Relaxed structures from a DFT study of the fcc Rh(111) / 7.1 N atoms per nm² / fcc Rh(111) junction

They can include metastable forms and reference structures, such as a clean host or a free molecule. Learned potentials proposed many of the starting structures, and made any amorphous part.

The stack (4 N and 90 Rh atoms), relaxed in r2SCAN under constraints:
94
Lattice="8.0626 0 0 -4.0313 6.9825 0 0 0 34" pbc="T T F"
Rh 0 1.552 6.5
Rh 2.688 1.552 6.5
Rh 5.375 1.552 6.5
Rh -1.344 3.879 6.5
Rh 1.344 3.879 6.5
Rh 4.031 3.879 6.5
Rh -2.688 6.207 6.5
Rh 0 6.207 6.5
Rh 2.688 6.207 6.5
Rh 1.344 0.776 8.694
Rh 4.031 0.776 8.694
Rh 6.719 0.776 8.694
Rh 0 3.103 8.694
Rh 2.688 3.103 8.694
Rh 5.375 3.103 8.694
Rh -1.344 5.431 8.694
Rh 1.344 5.431 8.694
Rh 4.031 5.431 8.694
Rh 5.375 0.006 10.845
Rh -2.688 4.656 10.841
Rh 0.009 0.001 10.873
Rh 2.678 0.001 10.873
Rh -1.342 2.331 10.874
Rh 1.344 2.316 10.856
Rh 4.029 2.331 10.874
Rh -0.002 4.655 10.866
Rh 2.69 4.655 10.866
Rh 5.375 1.548 13.046
Rh 1.344 3.862 13.035
Rh -0.011 6.208 13.036
Rh 2.699 6.208 13.036
Rh 0.003 1.552 13.067
Rh 2.684 1.552 13.067
Rh -1.331 3.88 13.059
Rh 4.018 3.88 13.059
Rh -2.688 6.205 13.075
Rh 1.344 5.423 15.139
Rh 5.375 3.128 15.239
Rh 3.958 0.706 15.302
Rh 6.792 0.706 15.302
Rh 0.004 3.109 15.338
Rh 2.684 3.109 15.338
Rh -1.323 5.41 15.334
Rh 4.011 5.41 15.334
Rh 1.344 0.753 15.388
N 5.375 1.516 16.243
N 1.343 2.328 16.616
N -2.688 4.886 16.737
N 1.343 5.605 17.005
Rh -1.345 4.019 17.949
Rh 4.032 4.019 17.949
Rh -0.031 1.704 17.976
Rh 2.718 1.704 17.976
Rh 1.343 3.985 18.006
Rh -2.688 6.402 17.976
Rh -0.07 6.417 17.952
Rh 2.756 6.417 17.953
Rh 5.375 1.715 18.11
Rh 0.005 0.177 20.21
Rh 2.681 0.177 20.21
Rh 5.375 0.16 20.245
Rh -1.33 2.515 20.215
Rh 4.016 2.515 20.215
Rh -2.688 4.829 20.224
Rh -0.005 4.826 20.216
Rh 2.691 4.826 20.216
Rh 1.343 2.485 20.262
Rh 4.027 0.945 22.411
Rh 6.722 0.945 22.411
Rh 0.004 3.274 22.421
Rh 2.682 3.274 22.421
Rh 5.375 3.272 22.413
Rh -1.344 5.606 22.407
Rh 1.343 5.596 22.414
Rh 4.031 5.606 22.407
Rh 1.343 0.941 22.453
Rh -0.001 1.722 24.587
Rh 2.687 1.722 24.587
Rh 5.375 1.722 24.587
Rh -1.344 4.049 24.587
Rh 1.343 4.049 24.587
Rh 4.031 4.049 24.587
Rh -2.688 6.377 24.587
Rh -0.001 6.377 24.587
Rh 2.687 6.377 24.587
Rh -0.001 0.17 26.781
Rh 2.687 0.17 26.781
Rh 5.375 0.17 26.781
Rh -1.344 2.497 26.781
Rh 1.343 2.497 26.781
Rh 4.031 2.497 26.781
Rh -2.688 4.825 26.781
Rh -0.001 4.825 26.781
Rh 2.687 4.825 26.781

The stack (4 N and 90 Rh atoms), relaxed in r2SCAN under constraints:
94
Lattice="8.0626 0 0 -4.0313 6.9825 0 0 0 34" pbc="T T F"
Rh 0 1.552 6.5
Rh 2.688 1.552 6.5
Rh 5.375 1.552 6.5
Rh -1.344 3.879 6.5
Rh 1.344 3.879 6.5
Rh 4.031 3.879 6.5
Rh -2.688 6.207 6.5
Rh 0 6.207 6.5
Rh 2.688 6.207 6.5
Rh 1.344 0.776 8.694
Rh 4.031 0.776 8.694
Rh 6.719 0.776 8.694
Rh 0 3.103 8.694
Rh 2.688 3.103 8.694
Rh 5.375 3.103 8.694
Rh -1.344 5.431 8.694
Rh 1.344 5.431 8.694
Rh 4.031 5.431 8.694
Rh -0.001 0.006 10.848
Rh 1.34 2.323 10.846
Rh -2.683 4.66 10.85
Rh 2.684 4.655 10.842
Rh -1.34 2.323 10.875
Rh 4.027 2.323 10.867
Rh -0.003 4.657 10.854
Rh -1.347 6.979 10.859
Rh 1.344 6.981 10.864
Rh 1.34 3.842 13.02
Rh 4.054 3.885 13.021
Rh 2.703 6.243 13.05
Rh 0.019 1.544 13.13
Rh 2.663 1.551 13.072
Rh 5.375 1.553 13.066
Rh -1.373 3.869 13.051
Rh -2.706 6.215 13.085
Rh -0.001 6.242 13.057
Rh 0.014 4.658 15.142
Rh 2.679 4.67 15.127
Rh 3.978 2.351 15.306
Rh -1.238 2.281 15.393
Rh 1.324 2.348 15.427
Rh -2.696 4.77 15.351
Rh 1.456 6.94 15.369
Rh -1.433 6.977 15.367
Rh 0.021 0.022 15.496
N 4.062 0.708 16.326
N 5.429 3.145 16.312
N 2.765 4.619 16.993
N -0.031 4.653 17.005
Rh 1.353 0.79 17.88
Rh 6.75 0.825 17.927
Rh 0.025 3.015 17.939
Rh 2.706 3.011 17.955
Rh -1.399 5.511 17.988
Rh 1.384 5.506 18.022
Rh 4.115 5.522 17.968
Rh 4.063 0.809 18.196
Rh 5.402 3.114 18.18
Rh 0.031 1.57 20.206
Rh -2.66 6.25 20.243
Rh 2.694 1.579 20.263
Rh 5.428 1.568 20.289
Rh -1.302 3.916 20.271
Rh 1.37 3.902 20.27
Rh 4.047 3.916 20.261
Rh 0.019 6.225 20.303
Rh 2.724 6.247 20.256
Rh 1.362 2.35 22.45
Rh -2.662 4.692 22.447
Rh 0.031 0.029 22.475
Rh 2.707 0.027 22.485
Rh 5.405 0.018 22.463
Rh -1.305 2.357 22.457
Rh 4.054 2.354 22.453
Rh 0.033 4.679 22.466
Rh 2.713 4.688 22.453
Rh 1.371 0.804 24.629
Rh 4.059 0.804 24.629
Rh 6.747 0.804 24.629
Rh 0.028 3.131 24.629
Rh 2.715 3.131 24.629
Rh 5.403 3.131 24.629
Rh -1.316 5.459 24.629
Rh 1.371 5.459 24.629
Rh 4.059 5.459 24.629
Rh 0.028 1.58 26.823
Rh 2.715 1.58 26.823
Rh 5.403 1.58 26.823
Rh -1.316 3.907 26.823
Rh 1.371 3.907 26.823
Rh 4.059 3.907 26.823
Rh -2.66 6.235 26.823
Rh 0.028 6.235 26.823
Rh 2.715 6.235 26.823

The stack (4 N and 90 Rh atoms), relaxed in r2SCAN under constraints:
94
Lattice="8.0626 0 0 -4.0313 6.9825 0 0 0 34" pbc="T T F"
Rh 0 1.552 6.5
Rh 2.688 1.552 6.5
Rh 5.375 1.552 6.5
Rh -1.344 3.879 6.5
Rh 1.344 3.879 6.5
Rh 4.031 3.879 6.5
Rh -2.688 6.207 6.5
Rh 0 6.207 6.5
Rh 2.688 6.207 6.5
Rh 1.344 0.776 8.694
Rh 4.031 0.776 8.694
Rh 6.719 0.776 8.694
Rh 0 3.103 8.694
Rh 2.688 3.103 8.694
Rh 5.375 3.103 8.694
Rh -1.344 5.431 8.694
Rh 1.344 5.431 8.694
Rh 4.031 5.431 8.694
Rh -0.003 0.006 10.846
Rh 1.341 2.324 10.846
Rh -2.683 4.66 10.85
Rh 2.684 4.655 10.844
Rh 5.374 0 10.863
Rh -1.342 2.324 10.874
Rh 4.027 2.323 10.866
Rh -0.003 4.658 10.856
Rh -1.346 6.98 10.859
Rh 1.339 3.846 13.028
Rh 4.053 3.888 13.021
Rh 0.017 1.547 13.12
Rh 2.662 1.55 13.067
Rh 5.377 1.554 13.062
Rh -1.371 3.87 13.057
Rh -2.705 6.214 13.08
Rh 0 6.237 13.064
Rh 2.702 6.239 13.051
Rh 2.676 4.667 15.146
Rh 0.015 4.655 15.172
Rh 3.986 2.353 15.301
Rh 0.019 0.017 15.442
Rh -1.241 2.283 15.395
Rh 1.326 2.349 15.397
Rh -2.692 4.764 15.35
Rh 1.452 6.945 15.36
Rh -1.43 6.978 15.355
N 4.06 0.708 16.326
N 5.43 3.144 16.323
N 2.76 4.616 17.016
N -0.024 4.651 17.04
Rh 1.35 0.794 17.797
Rh 6.749 0.828 17.894
Rh 0.024 3.019 17.986
Rh 2.709 3.017 17.998
Rh -1.385 5.518 18.026
Rh 4.117 5.525 17.97
Rh 1.388 5.502 18.072
Rh 4.073 0.818 18.197
Rh 5.403 3.125 18.198
Rh 0.024 0.049 20.22
Rh 2.69 0.041 20.286
Rh 5.422 0.039 20.289
Rh -1.31 2.351 20.285
Rh 1.366 2.364 20.252
Rh 4.041 2.376 20.333
Rh -2.67 4.704 20.302
Rh 0.017 4.691 20.291
Rh 2.718 4.688 20.303
Rh 0.03 1.588 22.47
Rh 2.699 1.59 22.479
Rh 5.404 1.598 22.488
Rh -1.32 3.919 22.472
Rh 1.365 3.916 22.468
Rh 4.056 3.931 22.488
Rh -2.674 6.257 22.476
Rh 0.023 6.252 22.466
Rh 2.718 6.25 22.47
Rh 1.367 0.818 24.644
Rh 4.055 0.818 24.644
Rh 6.742 0.818 24.644
Rh 0.024 3.146 24.644
Rh 2.711 3.146 24.644
Rh 5.399 3.146 24.644
Rh -1.32 5.473 24.644
Rh 1.367 5.473 24.644
Rh 4.055 5.473 24.644
Rh 0.024 0.042 26.838
Rh 2.711 0.042 26.838
Rh 5.399 0.042 26.838
Rh -1.32 2.37 26.838
Rh 1.367 2.37 26.838
Rh 4.055 2.37 26.838
Rh -2.664 4.697 26.838
Rh 0.024 4.697 26.838
Rh 2.711 4.697 26.838

The stack (4 N and 89 Rh atoms), relaxed in r2SCAN under constraints:
93
Lattice="8.0626 0 0 -4.0313 6.9825 0 0 0 34" pbc="T T F"
Rh 0 1.552 6.5
Rh 2.688 1.552 6.5
Rh 5.375 1.552 6.5
Rh -1.344 3.879 6.5
Rh 1.344 3.879 6.5
Rh 4.031 3.879 6.5
Rh -2.688 6.207 6.5
Rh 0 6.207 6.5
Rh 2.688 6.207 6.5
Rh 1.344 0.776 8.694
Rh 4.031 0.776 8.694
Rh 6.719 0.776 8.694
Rh 0 3.103 8.694
Rh 2.688 3.103 8.694
Rh 5.375 3.103 8.694
Rh -1.344 5.431 8.694
Rh 1.344 5.431 8.694
Rh 4.031 5.431 8.694
Rh 0 0.002 10.848
Rh -1.342 2.326 10.848
Rh 1.342 2.326 10.848
Rh 2.686 0 10.869
Rh 5.376 0 10.869
Rh 4.031 2.322 10.874
Rh -2.684 4.657 10.874
Rh 0 4.653 10.869
Rh 2.684 4.657 10.874
Rh 0 1.551 13.038
Rh 4.031 3.879 13.043
Rh 2.689 1.545 13.058
Rh 5.374 1.545 13.058
Rh -1.339 3.884 13.058
Rh 1.339 3.884 13.058
Rh -2.681 6.207 13.057
Rh 0 6.206 13.057
Rh 2.681 6.207 13.057
Rh 1.307 0.798 15.317
Rh 6.755 0.797 15.317
Rh 0 3.057 15.322
Rh 2.627 3.068 15.262
Rh 5.436 3.068 15.262
Rh 4.031 5.502 15.262
Rh 4.031 0.795 15.372
Rh -1.357 5.423 15.372
Rh 1.358 5.423 15.372
N 4.031 3.88 16.2
N 2.564 0.068 16.602
N 5.499 0.068 16.602
N 0 4.513 16.601
Rh 0 1.551 17.76
Rh 2.705 1.548 17.874
Rh 5.357 1.548 17.874
Rh -1.353 3.894 17.875
Rh 1.352 3.894 17.875
Rh -2.679 6.19 17.876
Rh 2.679 6.19 17.876
Rh 4.031 3.877 18.057
Rh 0 0.006 20.017
Rh -1.339 2.323 20.018
Rh 1.339 2.323 20.018
Rh 4.031 2.285 20.115
Rh -2.654 4.673 20.114
Rh 0 4.677 20.077
Rh 2.654 4.673 20.114
Rh -1.322 6.968 20.079
Rh 1.322 6.968 20.079
Rh 1.34 0.776 22.265
Rh 4.031 0.768 22.284
Rh 6.722 0.776 22.265
Rh 0 3.097 22.265
Rh 2.681 3.096 22.272
Rh 5.382 3.096 22.272
Rh -1.34 5.43 22.284
Rh 1.34 5.43 22.284
Rh 4.031 5.436 22.274
Rh 0 1.55 24.442
Rh 2.687 1.55 24.442
Rh 5.375 1.55 24.442
Rh -1.344 3.877 24.442
Rh 1.344 3.877 24.442
Rh 4.031 3.877 24.442
Rh -2.688 6.205 24.442
Rh 0 6.205 24.442
Rh 2.687 6.205 24.442
Rh 1.344 2.325 26.637
Rh 4.031 2.325 26.637
Rh 6.719 2.325 26.637
Rh 0 4.653 26.637
Rh 2.687 4.653 26.637
Rh 5.375 4.653 26.637
Rh -1.344 6.98 26.637
Rh 1.344 6.98 26.637
Rh 4.031 6.98 26.637

One of the parted halves (2 N and 45 Rh atoms), relaxed in r2SCAN with the first 18 atoms held:
47
Lattice="8.0626 0 0 -4.0313 6.9825 0 0 0 34" pbc="T T F"
Rh 0 1.552 6.5
Rh 2.688 1.552 6.5
Rh 5.375 1.552 6.5
Rh -1.344 3.879 6.5
Rh 1.344 3.879 6.5
Rh 4.031 3.879 6.5
Rh -2.688 6.207 6.5
Rh 0 6.207 6.5
Rh 2.688 6.207 6.5
Rh 1.344 0.776 8.694
Rh 4.031 0.776 8.694
Rh 6.719 0.776 8.694
Rh 0 3.103 8.694
Rh 2.688 3.103 8.694
Rh 5.375 3.103 8.694
Rh -1.344 5.431 8.694
Rh 1.344 5.431 8.694
Rh 4.031 5.431 8.694
Rh 1.341 2.33 10.876
Rh 4.035 2.33 10.876
Rh 6.719 2.325 10.866
Rh 0.004 4.657 10.866
Rh 2.688 4.662 10.87
Rh 5.372 4.657 10.866
Rh -1.343 6.977 10.875
Rh 1.349 6.98 10.872
Rh 4.027 6.98 10.873
Rh 2.688 1.554 13.016
Rh -1.343 3.882 13.011
Rh 2.689 6.209 13.048
Rh 0.003 1.564 13.077
Rh 5.374 1.564 13.077
Rh 1.338 3.875 13.077
Rh 4.039 3.875 13.077
Rh -2.678 6.206 13.076
Rh -0.008 6.206 13.076
Rh 6.72 0.731 15.224
Rh 1.388 5.46 15.223
Rh 3.99 5.46 15.223
Rh 1.307 0.759 15.307
Rh 4.071 0.759 15.307
Rh 0.019 3.098 15.286
Rh 5.359 3.099 15.286
Rh 2.689 3.152 15.308
Rh -1.343 5.456 15.286
N 2.689 1.556 16.328
N -1.342 3.885 16.313

One of the parted halves (2 N and 45 Rh atoms), relaxed in r2SCAN with the first 18 atoms held:
47
Lattice="8.0626 0 0 -4.0313 6.9825 0 0 0 34" pbc="T T F"
Rh -1.321 2.291 24.645
Rh 1.367 2.291 24.645
Rh 4.055 2.291 24.645
Rh -2.664 4.618 24.645
Rh 0.023 4.618 24.645
Rh 2.711 4.618 24.645
Rh -4.008 6.946 24.645
Rh -1.321 6.946 24.645
Rh 1.367 6.946 24.645
Rh 1.367 0.739 26.839
Rh 4.055 0.739 26.839
Rh 6.742 0.739 26.839
Rh 0.023 3.067 26.839
Rh 2.711 3.067 26.839
Rh 5.398 3.067 26.839
Rh -1.321 5.394 26.839
Rh 1.367 5.394 26.839
Rh 4.055 5.394 26.839
N 5.399 3.07 17.013
N 1.368 5.397 17.026
Rh -1.282 2.272 18.033
Rh 4.017 2.272 18.033
Rh -2.664 4.665 18.032
Rh 1.368 2.244 18.116
Rh 0.007 4.612 18.054
Rh 2.729 4.611 18.054
Rh -3.965 6.974 18.116
Rh -1.363 6.974 18.116
Rh 1.368 6.969 18.053
Rh 1.367 0.74 20.292
Rh 4.064 0.737 20.264
Rh 6.734 0.737 20.264
Rh 0.022 3.077 20.263
Rh 2.713 3.077 20.263
Rh 5.399 3.068 20.324
Rh -1.314 5.388 20.263
Rh 1.367 5.395 20.329
Rh 4.048 5.388 20.263
Rh 0.028 1.512 22.467
Rh 2.706 1.512 22.467
Rh 5.399 1.508 22.465
Rh -1.317 3.844 22.464
Rh 1.367 3.839 22.474
Rh 4.051 3.844 22.464
Rh -2.664 6.176 22.469
Rh 0.02 6.171 22.473
Rh 2.714 6.171 22.473

One of the parted halves (1 N and 45 Rh atoms), relaxed in r2SCAN with the first 18 atoms held:
46
Lattice="8.0626 0 0 -4.0313 6.9825 0 0 0 34" pbc="T T F"
Rh 0 1.552 6.5
Rh 2.688 1.552 6.5
Rh 5.375 1.552 6.5
Rh -1.344 3.879 6.5
Rh 1.344 3.879 6.5
Rh 4.031 3.879 6.5
Rh -2.688 6.207 6.5
Rh 0 6.207 6.5
Rh 2.688 6.207 6.5
Rh 1.344 0.776 8.694
Rh 4.031 0.776 8.694
Rh 6.719 0.776 8.694
Rh 0 3.103 8.694
Rh 2.688 3.103 8.694
Rh 5.375 3.103 8.694
Rh -1.344 5.431 8.694
Rh 1.344 5.431 8.694
Rh 4.031 5.431 8.694
Rh 2.687 0.004 10.878
Rh 5.376 0 10.872
Rh 8.061 0.001 10.871
Rh 1.346 2.328 10.879
Rh 4.029 2.328 10.879
Rh 6.718 2.322 10.875
Rh 0.005 4.66 10.875
Rh 2.688 4.66 10.871
Rh 5.37 4.661 10.874
Rh -1.344 3.883 13.021
Rh 2.687 6.211 13.05
Rh -0.003 1.565 13.071
Rh 2.687 1.556 13.07
Rh 5.378 1.565 13.071
Rh 1.335 3.883 13.071
Rh 4.04 3.883 13.071
Rh -2.682 6.204 13.071
Rh -0.006 6.203 13.072
Rh 6.718 0.737 15.204
Rh 1.343 0.784 15.238
Rh 4.032 0.783 15.239
Rh 2.687 3.111 15.239
Rh 1.384 5.459 15.205
Rh 3.991 5.46 15.204
Rh 0.048 3.083 15.294
Rh 5.327 3.083 15.295
Rh -1.344 5.493 15.297
N -1.344 3.887 16.284

One of the parted halves (3 N and 45 Rh atoms), relaxed in r2SCAN with the first 18 atoms held:
48
Lattice="8.0626 0 0 -4.0313 6.9825 0 0 0 34" pbc="T T F"
Rh -1.321 2.291 24.645
Rh 1.367 2.291 24.645
Rh 4.055 2.291 24.645
Rh -2.664 4.618 24.645
Rh 0.023 4.618 24.645
Rh 2.711 4.618 24.645
Rh -4.008 6.946 24.645
Rh -1.321 6.946 24.645
Rh 1.367 6.946 24.645
Rh 1.367 0.739 26.839
Rh 4.055 0.739 26.839
Rh 6.742 0.739 26.839
Rh 0.023 3.067 26.839
Rh 2.711 3.067 26.839
Rh 5.398 3.067 26.839
Rh -1.321 5.394 26.839
Rh 1.367 5.394 26.839
Rh 4.055 5.394 26.839
N 4.054 0.743 16.99
N 0.023 3.07 16.99
N 4.054 5.397 16.989
Rh 1.376 2.287 18.043
Rh 4.054 2.306 18.041
Rh 6.732 2.287 18.044
Rh -2.656 4.614 18.043
Rh 0.023 4.633 18.042
Rh 2.701 4.614 18.043
Rh -1.33 6.942 18.043
Rh 1.376 6.942 18.043
Rh -4.009 6.96 18.041
Rh 1.366 0.739 20.258
Rh 4.054 0.74 20.335
Rh 6.742 0.739 20.258
Rh 0.023 3.067 20.335
Rh 2.711 3.067 20.258
Rh 5.397 3.067 20.258
Rh -1.321 5.394 20.258
Rh 1.366 5.394 20.258
Rh 4.053 5.395 20.336
Rh 0.022 1.514 22.473
Rh 2.71 1.515 22.472
Rh 5.398 1.515 22.472
Rh -1.321 3.843 22.472
Rh 1.367 3.842 22.471
Rh 4.054 3.841 22.474
Rh -2.664 6.17 22.472
Rh 0.023 6.169 22.474
Rh 2.71 6.17 22.472

One of the parted halves (3 N and 45 Rh atoms), relaxed in r2SCAN with the first 18 atoms held:
48
Lattice="8.0626 0 0 -4.0313 6.9825 0 0 0 34" pbc="T T F"
Rh 0 1.552 6.5
Rh 2.688 1.552 6.5
Rh 5.375 1.552 6.5
Rh -1.344 3.879 6.5
Rh 1.344 3.879 6.5
Rh 4.031 3.879 6.5
Rh -2.688 6.207 6.5
Rh 0 6.207 6.5
Rh 2.688 6.207 6.5
Rh 1.344 0.776 8.694
Rh 4.031 0.776 8.694
Rh 6.719 0.776 8.694
Rh 0 3.103 8.694
Rh 2.688 3.103 8.694
Rh 5.375 3.103 8.694
Rh -1.344 5.431 8.694
Rh 1.344 5.431 8.694
Rh 4.031 5.431 8.694
Rh 1.343 2.325 10.869
Rh 4.032 2.326 10.868
Rh 6.718 2.324 10.866
Rh 0 4.653 10.868
Rh 2.688 4.652 10.866
Rh 5.375 4.654 10.868
Rh -1.344 6.98 10.866
Rh 1.343 6.98 10.869
Rh 4.031 6.981 10.868
Rh 2.687 1.55 13.006
Rh -1.344 3.877 13.006
Rh 2.688 6.205 13.005
Rh 0 1.549 13.082
Rh 5.375 1.548 13.082
Rh 1.345 3.877 13.083
Rh 4.031 3.876 13.082
Rh -2.687 6.204 13.082
Rh -0.001 6.204 13.083
Rh 1.335 0.769 15.299
Rh 4.04 0.769 15.299
Rh 6.718 0.787 15.299
Rh 0.009 3.096 15.297
Rh 2.688 3.114 15.301
Rh 5.366 3.096 15.298
Rh -1.344 5.442 15.299
Rh 1.335 5.423 15.297
Rh 4.04 5.424 15.297
N 2.687 1.552 16.353
N -1.344 3.88 16.351
N 2.688 6.206 16.351

One of the parted halves (1 N and 45 Rh atoms), relaxed in r2SCAN with the first 18 atoms held:
46
Lattice="8.0626 0 0 -4.0313 6.9825 0 0 0 34" pbc="T T F"
Rh -1.321 2.291 24.645
Rh 1.367 2.291 24.645
Rh 4.055 2.291 24.645
Rh -2.664 4.618 24.645
Rh 0.023 4.618 24.645
Rh 2.711 4.618 24.645
Rh -4.008 6.946 24.645
Rh -1.321 6.946 24.645
Rh 1.367 6.946 24.645
Rh 1.367 0.739 26.839
Rh 4.055 0.739 26.839
Rh 6.742 0.739 26.839
Rh 0.023 3.067 26.839
Rh 2.711 3.067 26.839
Rh 5.398 3.067 26.839
Rh -1.321 5.394 26.839
Rh 1.367 5.394 26.839
Rh 4.055 5.394 26.839
N 2.709 3.07 17.054
Rh 1.318 2.265 18.044
Rh 4.101 2.265 18.043
Rh 2.709 4.676 18.041
Rh -1.322 2.294 18.099
Rh -2.626 4.642 18.133
Rh -0.019 4.643 18.134
Rh -4.01 6.949 18.1
Rh -1.322 6.902 18.134
Rh 1.365 6.949 18.1
Rh 1.369 0.748 20.268
Rh 4.05 0.748 20.268
Rh 6.741 0.74 20.269
Rh 0.03 3.066 20.267
Rh 2.71 3.067 20.318
Rh 5.388 3.066 20.267
Rh -1.322 5.395 20.289
Rh 1.371 5.387 20.267
Rh 4.047 5.387 20.267
Rh 0.02 1.514 22.459
Rh 2.71 1.508 22.464
Rh 5.4 1.513 22.459
Rh -1.321 3.845 22.467
Rh 1.361 3.846 22.465
Rh 4.059 3.846 22.464
Rh -2.664 6.168 22.467
Rh 0.021 6.168 22.467
Rh 2.71 6.171 22.46

One of the parted halves (2 N and 45 Rh atoms), relaxed in r2SCAN with the first 18 atoms held:
47
Lattice="8.0626 0 0 -4.0313 6.9825 0 0 0 34" pbc="T T F"
Rh 0 1.552 6.5
Rh 2.688 1.552 6.5
Rh 5.375 1.552 6.5
Rh -1.344 3.879 6.5
Rh 1.344 3.879 6.5
Rh 4.031 3.879 6.5
Rh -2.688 6.207 6.5
Rh 0 6.207 6.5
Rh 2.688 6.207 6.5
Rh 1.344 0.776 8.694
Rh 4.031 0.776 8.694
Rh 6.719 0.776 8.694
Rh 0 3.103 8.694
Rh 2.688 3.103 8.694
Rh 5.375 3.103 8.694
Rh -1.344 5.431 8.694
Rh 1.344 5.431 8.694
Rh 4.031 5.431 8.694
Rh 2.691 0.002 10.876
Rh 8.059 0.002 10.876
Rh -1.34 2.329 10.866
Rh 1.344 2.334 10.871
Rh 4.028 2.329 10.866
Rh 5.375 4.649 10.875
Rh 0.005 4.652 10.873
Rh 2.683 4.652 10.873
Rh 1.344 6.979 10.866
Rh 5.376 1.553 13.011
Rh 1.344 3.88 13.048
Rh -2.687 6.208 13.016
Rh -0.006 1.545 13.077
Rh 2.695 1.546 13.077
Rh -1.351 3.878 13.076
Rh 4.041 3.878 13.076
Rh -0.001 6.217 13.077
Rh 2.69 6.218 13.077
Rh 0.044 3.131 15.223
Rh 2.646 3.132 15.224
Rh 1.345 5.384 15.224
Rh 1.344 0.823 15.308
Rh 4.015 0.77 15.286
Rh 6.737 0.77 15.286
Rh 5.376 3.126 15.287
Rh -1.305 5.413 15.307
Rh 3.994 5.413 15.306
N 5.377 1.556 16.314
N -2.685 6.209 16.327

One of the parted halves (2 N and 45 Rh atoms), relaxed in r2SCAN with the first 18 atoms held:
47
Lattice="8.0626 0 0 -4.0313 6.9825 0 0 0 34" pbc="T T F"
Rh -1.321 2.291 24.645
Rh 1.367 2.291 24.645
Rh 4.055 2.291 24.645
Rh -2.664 4.618 24.645
Rh 0.023 4.618 24.645
Rh 2.711 4.618 24.645
Rh -4.008 6.946 24.645
Rh -1.321 6.946 24.645
Rh 1.367 6.946 24.645
Rh 1.367 0.739 26.839
Rh 4.055 0.739 26.839
Rh 6.742 0.739 26.839
Rh 0.023 3.067 26.839
Rh 2.711 3.067 26.839
Rh 5.398 3.067 26.839
Rh -1.321 5.394 26.839
Rh 1.367 5.394 26.839
Rh 4.055 5.394 26.839
N 0.023 3.072 17.013
N 4.055 5.399 17.027
Rh 1.405 2.274 18.032
Rh 6.704 2.274 18.033
Rh 0.024 4.667 18.031
Rh 4.055 2.245 18.115
Rh -2.647 4.613 18.054
Rh 2.694 4.613 18.054
Rh -4.008 6.97 18.053
Rh -1.278 6.975 18.116
Rh 1.325 6.975 18.116
Rh 1.358 0.738 20.264
Rh 4.055 0.741 20.291
Rh 6.751 0.738 20.264
Rh 0.023 3.069 20.324
Rh 2.709 3.078 20.262
Rh 5.4 3.078 20.262
Rh -1.327 5.389 20.263
Rh 1.374 5.389 20.263
Rh 4.055 5.396 20.329
Rh 0.023 1.509 22.465
Rh 2.715 1.512 22.466
Rh 5.393 1.512 22.467
Rh -1.324 3.845 22.464
Rh 1.37 3.845 22.464
Rh 4.055 3.839 22.474
Rh -2.661 6.172 22.473
Rh 0.023 6.177 22.469
Rh 2.707 6.172 22.473

One of the parted halves (1 N and 45 Rh atoms), relaxed in r2SCAN with the first 18 atoms held:
46
Lattice="8.0626 0 0 -4.0313 6.9825 0 0 0 34" pbc="T T F"
Rh 0 1.552 6.5
Rh 2.688 1.552 6.5
Rh 5.375 1.552 6.5
Rh -1.344 3.879 6.5
Rh 1.344 3.879 6.5
Rh 4.031 3.879 6.5
Rh -2.688 6.207 6.5
Rh 0 6.207 6.5
Rh 2.688 6.207 6.5
Rh 1.344 0.776 8.694
Rh 4.031 0.776 8.694
Rh 6.719 0.776 8.694
Rh 0 3.103 8.694
Rh 2.688 3.103 8.694
Rh 5.375 3.103 8.694
Rh -1.344 5.431 8.694
Rh 1.344 5.431 8.694
Rh 4.031 5.431 8.694
Rh 0 0.002 10.879
Rh -1.341 2.326 10.88
Rh 1.341 2.326 10.88
Rh 4.032 2.321 10.875
Rh -2.682 4.659 10.875
Rh 0 4.658 10.872
Rh 2.682 4.659 10.875
Rh -1.342 6.981 10.872
Rh 1.342 6.981 10.872
Rh 4.032 3.881 13.021
Rh 0 1.553 13.07
Rh 2.691 1.562 13.072
Rh 5.372 1.562 13.072
Rh -1.352 3.879 13.072
Rh 1.353 3.879 13.072
Rh -2.693 6.201 13.073
Rh 0 6.208 13.051
Rh 2.693 6.2 13.073
Rh 4.031 0.734 15.206
Rh 1.344 0.78 15.24
Rh 6.719 0.78 15.239
Rh 0 3.108 15.24
Rh -1.303 5.456 15.206
Rh 1.304 5.456 15.206
Rh 2.64 3.078 15.296
Rh 5.423 3.079 15.296
Rh 4.032 5.489 15.298
N 4.032 3.884 16.284

One of the parted halves (3 N and 45 Rh atoms), relaxed in r2SCAN with the first 18 atoms held:
48
Lattice="8.0626 0 0 -4.0313 6.9825 0 0 0 34" pbc="T T F"
Rh -1.321 2.291 24.645
Rh 1.367 2.291 24.645
Rh 4.055 2.291 24.645
Rh -2.664 4.618 24.645
Rh 0.023 4.618 24.645
Rh 2.711 4.618 24.645
Rh -4.008 6.946 24.645
Rh -1.321 6.946 24.645
Rh 1.367 6.946 24.645
Rh 1.367 0.739 26.839
Rh 4.055 0.739 26.839
Rh 6.742 0.739 26.839
Rh 0.023 3.067 26.839
Rh 2.711 3.067 26.839
Rh 5.398 3.067 26.839
Rh -1.321 5.394 26.839
Rh 1.367 5.394 26.839
Rh 4.055 5.394 26.839
N 4.054 0.743 16.99
N 0.022 3.071 16.989
N 4.053 5.398 16.99
Rh 1.375 2.287 18.043
Rh 4.054 2.306 18.042
Rh 6.732 2.288 18.043
Rh -2.656 4.615 18.044
Rh 0.022 4.633 18.042
Rh 2.701 4.614 18.043
Rh -1.331 6.943 18.043
Rh 1.375 6.942 18.043
Rh -4.009 6.96 18.041
Rh 1.366 0.739 20.258
Rh 4.054 0.74 20.335
Rh 6.741 0.739 20.258
Rh 0.022 3.068 20.336
Rh 2.711 3.067 20.258
Rh 5.397 3.068 20.258
Rh -1.321 5.394 20.258
Rh 1.365 5.394 20.258
Rh 4.053 5.396 20.336
Rh 0.022 1.514 22.474
Rh 2.709 1.515 22.472
Rh 5.398 1.516 22.472
Rh -1.321 3.843 22.472
Rh 1.367 3.842 22.471
Rh 4.054 3.841 22.474
Rh -2.665 6.17 22.472
Rh 0.023 6.169 22.474
Rh 2.709 6.17 22.472
